Relaxed point defects in Sr2MnTiO6 (P4/mmm)

Each is one defect in a periodic cell, named by the atoms that it adds and removes. Nearby atoms may have rearranged, and its site needn't be the most stable one. Unless it was free, the lattice is the bulk crystal's, which may come from another functional.

One O vacancy (Mn8O47Sr16Ti8), relaxed in PBEsol:
79
Lattice="0 10.8115 0 -10.8115 0 0 5.4057 -5.4057 7.6702" pbc="T T T"
Ti -8.106 2.705 0.009
Ti -2.705 2.705 0.009
O -6.74 4.071 0.009
O -4.071 4.071 0.009
Mn -5.406 5.406 0.015
O -6.74 6.74 0.009
O -4.071 6.74 0.009
Ti -8.106 8.106 0.009
Ti -2.705 8.106 0.009
O -9.489 1.323 0.099
O -1.323 1.323 0.099
O -9.489 9.489 0.099
O -1.323 9.489 0.099
Sr -8.019 0 1.918
O -5.406 0 1.918
Sr -2.793 0 1.918
O -8.086 2.725 1.918
Sr -5.406 2.724 1.918
O -2.725 2.725 1.918
Sr 0 2.793 1.918
Sr -8.087 5.406 1.918
O -5.406 5.406 1.918
Sr -2.724 5.406 1.918
O 0 5.406 1.918
Sr 0 8.019 1.918
O -8.086 8.086 1.918
Sr -5.406 8.087 1.918
O -2.725 8.086 1.918
O -1.323 -1.323 3.736
O 1.323 -1.323 3.736
O -1.323 1.323 3.736
O 1.323 1.323 3.736
O -6.733 -1.327 3.842
O -4.079 -1.327 3.842
Mn -5.406 0 3.848
O -6.733 1.327 3.842
O -4.079 1.327 3.842
Ti -8.106 2.705 3.827
Ti -2.705 2.705 3.827
O -6.74 4.071 3.826
O -4.071 4.071 3.826
O -1.327 4.079 3.842
O 1.327 4.079 3.842
Mn -5.406 5.406 3.82
Mn 0 5.406 3.848
O -6.74 6.74 3.826
O -4.071 6.74 3.826
O -1.327 6.733 3.842
O 1.327 6.733 3.842
Ti -8.106 8.106 3.827
Ti -2.705 8.106 3.827
Mn 0 0 3.905
Sr -5.406 -2.706 5.742
Sr -5.406 2.706 5.742
O -5.406 5.406 5.658
Sr -2.706 5.406 5.742
Sr 2.706 5.406 5.742
O -2.703 -2.703 5.753
Sr 0 -2.7 5.763
O 2.703 -2.703 5.753
O -5.406 0 5.753
Sr -2.7 0 5.763
O 0 0 5.848
Sr 2.7 0 5.763
O -2.703 2.703 5.753
Sr 0 2.7 5.763
O 2.703 2.703 5.753
O 0 5.406 5.753
Mn -5.406 5.406 7.6
O -1.327 -4.079 7.663
O 1.327 -4.079 7.663
O -4.079 -1.327 7.663
O 4.079 -1.327 7.663
Mn -5.406 0 7.657
O -4.079 1.327 7.663
O 4.079 1.327 7.663
O -1.327 4.079 7.663
O 1.327 4.079 7.663
Mn 0 5.406 7.657
